Relaxed structures from a DFT study of interstitial F at the coincidence interface of C54 TiSi2(001) with bcc Ta(110)

They can include metastable forms and reference structures, such as a clean host or a free molecule. Learned potentials proposed many of the starting structures, and made any amorphous part.

A periodic cell (FSi72Ta60Ti36), relaxed in r2SCAN with the first 33 atoms held:
169
Lattice="7.1153 4.1324 0 -7.2 12.3972 0 -0.6965 -0.1469 22.2986" pbc="T T T"
Ta 2.035 4.507 18.835
Ta 0.564 1.54 19.219
Ta -2.115 6.433 19.221
Ta 0.659 7.025 19.24
Ta 3.507 7.469 19.218
Ta -0.79 9.544 19.167
Ta -2.353 11.867 19.162
Ta -3.794 14.383 19.241
Ta -1.022 14.981 19.207
Ta -0.773 4.052 19.287
Ta 4.842 4.965 19.277
Ta -3.633 8.828 19.296
Ta 0.491 12.584 19.294
Ta 2.095 10.055 19.424
Ta -5.242 11.346 19.424
Si 4.44 3.232 21.324
Si -0.367 5.791 21.334
Si -2.848 10.268 21.32
Si -0.292 11.151 21.319
Si 2.057 1.671 21.457
Si -0.278 2.968 21.527
Ti 2.036 4.512 21.451
Si 4.355 6.055 21.519
Si -3.042 7.256 21.472
Si 2.013 7.353 21.452
Si -0.079 14.169 21.454
Ti -0.282 0.277 21.595
Ti -2.762 4.611 21.595
Ti -0.439 8.493 21.567
Ti -2.695 12.928 21.564
Ti -5.122 8.642 21.68
Si 1.973 9.988 21.915
Si -5.097 11.433 21.916
Si 3.975 3.976 1.286
Si 1.483 5.309 1.286
Ti -0.863 6.693 1.328
Si -0.803 12.257 1.346
Ti -0.877 14.997 1.305
Ti 1.572 2.556 1.384
Si -0.779 3.95 1.373
Si 6.239 5.351 1.357
Ti 3.887 6.734 1.382
Si 1.533 8.102 1.366
Si -0.927 9.432 1.366
Si -3.273 13.585 1.376
Si -3.209 8.108 1.481
Si 3.903 9.444 1.515
Ti -3.162 10.821 1.527
Ti 1.425 10.865 1.519
Si -5.641 12.246 1.515
Si 1.464 13.58 1.469
Ti -0.829 2.571 3.526
Ti 3.934 2.592 3.495
Si 1.582 3.983 3.481
Si 6.335 3.972 3.48
Si -0.886 5.31 3.517
Si 3.871 5.296 3.466
Ti 1.523 6.69 3.476
Si -0.83 8.099 3.512
Ti -0.855 10.852 3.522
Si -0.892 13.597 3.479
Si 1.53 1.214 3.57
Ti -3.221 6.704 3.603
Si 3.932 8.076 3.571
Si -3.249 9.435 3.635
Si 1.489 9.411 3.556
Ti -5.59 10.837 3.594
Si 1.569 12.242 3.599
Si -3.201 12.261 3.571
Si 2.682 3.217 5.63
Ti 0.345 4.58 5.628
Ti 5.089 4.639 5.605
Si 2.752 6.006 5.585
Si 0.321 7.37 5.605
Si 0.377 10.181 5.645
Si -6.866 11.579 5.616
Ti 0.309 12.91 5.647
Si -2.049 14.244 5.601
Si 0.395 1.892 5.689
Si -2.069 3.221 5.682
Si -2.001 5.987 5.719
Si -4.445 7.38 5.719
Ti 2.71 8.755 5.69
Si -4.381 10.162 5.738
Si -2.092 11.491 5.707
Ti -4.446 12.887 5.671
Ti -2.02 8.752 5.752
Si 5.139 3.21 7.65
Si 0.323 5.983 7.636
Si 0.303 14.373 7.646
Ti 2.619 4.627 7.736
Si 2.795 1.89 7.774
Si 5.127 5.994 7.786
Si 2.556 7.279 7.758
Ti 0.294 8.797 7.752
Si 2.726 10.156 7.817
Si 0.333 11.513 7.785
Ti -2.032 12.926 7.848
Ti 0.371 0.492 7.852
Si 0.25 3.19 7.895
Ti -2.013 4.567 7.873
Si -1.905 7.296 7.88
Ti -4.27 8.758 7.854
Si -1.931 10.206 7.918
Si -4.438 11.535 7.855
Si 3.994 3.858 9.569
Si -5.835 9.489 9.585
F -2.758 4.373 9.826
Si 1.752 8.399 9.755
Ti 1.591 2.267 9.916
Ti 3.776 6.571 9.889
Ti -0.28 6.748 9.905
Ti 1.606 10.955 9.95
Ti -0.882 14.991 9.857
Ti -3.095 11.193 9.978
Si 6.088 5.258 10.051
Si -2.873 6.905 10.1
Si -5.654 12.011 10.131
Si -0.681 12.299 10.097
Si -3.168 13.814 10.147
Si -0.62 9.393 10.199
Si -0.375 3.938 10.274
Si 1.888 4.799 10.457
Si -3.788 8.926 10.613
Ta 4.128 3.549 12.072
Ta -2.99 4.922 12.061
Ta -5.87 9.899 12.12
Ta 1.251 8.544 12.234
Ta -1.475 2.479 12.253
Ta -1.569 7.934 12.258
Ta -0.208 10.962 12.294
Ta -7.285 12.396 12.273
Ta -4.453 12.932 12.254
Ta -1.627 13.451 12.311
Ta 1.326 3.081 12.443
Ta -0.157 5.502 12.384
Ta 2.711 6.153 12.446
Ta -4.415 7.303 12.482
Ta -3.018 10.403 12.565
Ta 4.878 5.078 14.54
Ta 0.592 1.447 14.626
Ta -0.826 3.983 14.606
Ta 2.054 4.535 14.626
Ta -2.26 6.427 14.598
Ta 0.594 7.051 14.618
Ta 3.487 7.619 14.607
Ta -5.19 11.373 14.608
Ta 0.542 12.516 14.614
Ta -3.74 14.439 14.565
Ta -0.912 14.991 14.587
Ta -3.74 8.899 14.714
Ta -0.862 9.481 14.654
Ta 1.962 10.017 14.677
Ta -2.313 11.988 14.677
Ta -1.515 2.447 16.912
Ta 1.298 2.936 16.864
Ta 4.175 3.536 16.861
Ta -2.937 4.94 16.91
Ta -0.116 5.5 16.889
Ta 2.794 6.095 16.851
Ta -1.538 7.952 16.911
Ta 1.321 8.567 16.936
Ta -3.04 10.421 16.941
Ta -0.139 11.017 16.93
Ta -7.318 12.347 16.887
Ta -4.482 12.861 16.926
Ta -1.622 13.479 16.888
Ta -4.421 7.401 16.982
Ta -5.867 9.887 16.967

A periodic cell (FSi72Ta60Ti36), relaxed in r2SCAN with the first 33 atoms held:
169
Lattice="7.1153 4.1324 0 -7.2 12.3972 0 -0.6965 -0.1469 22.2986" pbc="T T T"
Ta 2.035 4.507 18.835
Ta 0.564 1.54 19.219
Ta -2.115 6.433 19.221
Ta 0.659 7.025 19.24
Ta 3.507 7.469 19.218
Ta -0.79 9.544 19.167
Ta -2.353 11.867 19.162
Ta -3.794 14.383 19.241
Ta -1.022 14.981 19.207
Ta -0.773 4.052 19.287
Ta 4.842 4.965 19.277
Ta -3.633 8.828 19.296
Ta 0.491 12.584 19.294
Ta 2.095 10.055 19.424
Ta -5.242 11.346 19.424
Si 4.44 3.232 21.324
Si -0.367 5.791 21.334
Si -2.848 10.268 21.32
Si -0.292 11.151 21.319
Si 2.057 1.671 21.457
Si -0.278 2.968 21.527
Ti 2.036 4.512 21.451
Si 4.355 6.055 21.519
Si -3.042 7.256 21.472
Si 2.013 7.353 21.452
Si -0.079 14.169 21.454
Ti -0.282 0.277 21.595
Ti -2.762 4.611 21.595
Ti -0.439 8.493 21.567
Ti -2.695 12.928 21.564
Ti -5.122 8.642 21.68
Si 1.973 9.988 21.915
Si -5.097 11.433 21.916
Si 3.985 4.002 1.293
Si 1.494 5.328 1.284
Ti -0.853 6.715 1.323
Si -0.795 12.28 1.348
Ti -0.868 15.022 1.306
Ti 1.582 2.577 1.386
Si -0.77 3.969 1.371
Si 6.246 5.37 1.364
Ti 3.895 6.755 1.385
Si 1.54 8.124 1.364
Si -0.921 9.46 1.359
Si -3.263 13.611 1.376
Si -3.2 8.133 1.477
Si 3.914 9.467 1.512
Ti -3.152 10.85 1.522
Ti 1.434 10.888 1.513
Si -5.631 12.273 1.514
Si 1.472 13.606 1.464
Ti -0.82 2.601 3.53
Ti 3.938 2.622 3.504
Si 1.603 4.012 3.475
Si 6.342 4 3.489
Si -0.877 5.342 3.512
Si 3.877 5.327 3.482
Ti 1.547 6.716 3.47
Si -0.815 8.131 3.493
Ti -0.844 10.878 3.525
Si -0.893 13.629 3.478
Si 1.536 1.24 3.575
Ti -3.198 6.732 3.592
Si 3.955 8.111 3.574
Si 1.512 9.443 3.556
Si -3.237 9.47 3.623
Ti -5.592 10.867 3.589
Si -3.2 12.29 3.571
Si 1.569 12.272 3.581
Si 2.697 3.27 5.649
Ti 0.362 4.617 5.598
Ti 5.098 4.684 5.619
Si 2.755 6.081 5.629
Si 0.359 7.471 5.572
Si -6.855 11.601 5.631
Ti 0.325 12.953 5.636
Si -2.037 14.293 5.61
Si 0.398 1.93 5.696
Si -2.055 3.276 5.692
Si -1.954 6.071 5.746
Si -4.413 7.45 5.67
Ti -1.987 8.809 5.719
Ti 2.735 8.815 5.692
Si -4.364 10.215 5.714
Si 0.402 10.228 5.654
Si -2.073 11.545 5.698
Ti -4.435 12.932 5.68
Si 0.322 6.06 7.521
Si 5.122 3.256 7.658
Si 0.299 14.38 7.669
Si 2.773 1.927 7.807
Ti 2.589 4.695 7.782
Si 5.093 6.05 7.79
Si 2.611 7.39 7.817
Ti -4.244 8.797 7.799
Ti 0.385 8.865 7.779
Si 2.827 10.302 7.777
Si 0.348 11.59 7.789
Ti -2.039 12.968 7.849
Ti 0.365 0.522 7.851
Si 0.265 3.246 7.861
Ti -2.011 4.675 7.92
Si -1.909 7.414 7.947
Si -1.901 10.239 7.882
Si -4.433 11.561 7.85
Si 3.975 3.877 9.603
Si -5.681 9.562 9.585
Ti 0.203 6.936 9.735
Si 3.225 9.076 9.786
Ti 1.456 2.228 9.927
Ti 3.824 6.6 9.943
Ti 1.572 11.041 9.932
Ti -3.106 11.089 9.943
Ti -0.902 14.988 9.852
Si 6.065 5.227 10.06
Si -5.643 11.995 10.134
Si -0.648 12.365 10.066
Si -3.235 13.769 10.117
Si -0.835 3.899 10.216
Si -0.634 9.464 10.198
Si 1.786 4.649 10.434
Si -2.09 6.322 10.44
Si -3.551 8.629 10.409
F 1.89 7.245 10.838
Ta 4.104 3.488 12.104
Ta -5.851 9.835 12.094
Ta -1.547 2.398 12.279
Ta -2.963 4.818 12.323
Ta -0.205 5.462 12.316
Ta -1.484 7.958 12.314
Ta 1.243 8.646 12.29
Ta -0.189 11.014 12.281
Ta -7.29 12.341 12.271
Ta -4.463 12.889 12.255
Ta -1.645 13.431 12.28
Ta -4.369 7.283 12.419
Ta 1.268 3.035 12.459
Ta 2.711 5.998 12.508
Ta -3.018 10.324 12.46
Ta 0.579 1.395 14.631
Ta -0.84 3.944 14.625
Ta 2.035 4.465 14.635
Ta 4.855 5.015 14.561
Ta 0.592 7.024 14.591
Ta -0.842 9.485 14.639
Ta -5.188 11.344 14.595
Ta -2.323 11.954 14.644
Ta 0.544 12.511 14.609
Ta -3.746 14.387 14.57
Ta -0.918 14.951 14.589
Ta -2.236 6.428 14.655
Ta 3.466 7.563 14.655
Ta -3.731 8.9 14.664
Ta 1.977 10.034 14.682
Ta -1.521 2.422 16.928
Ta 1.283 2.915 16.865
Ta 4.172 3.504 16.874
Ta -2.935 4.928 16.93
Ta -0.117 5.492 16.895
Ta 2.784 6.075 16.862
Ta -1.527 7.951 16.918
Ta 1.322 8.561 16.942
Ta -3.033 10.412 16.92
Ta -0.134 11.011 16.925
Ta -7.321 12.324 16.894
Ta -4.481 12.84 16.926
Ta -1.624 13.456 16.885
Ta -4.411 7.399 16.979
Ta -5.865 9.875 16.957
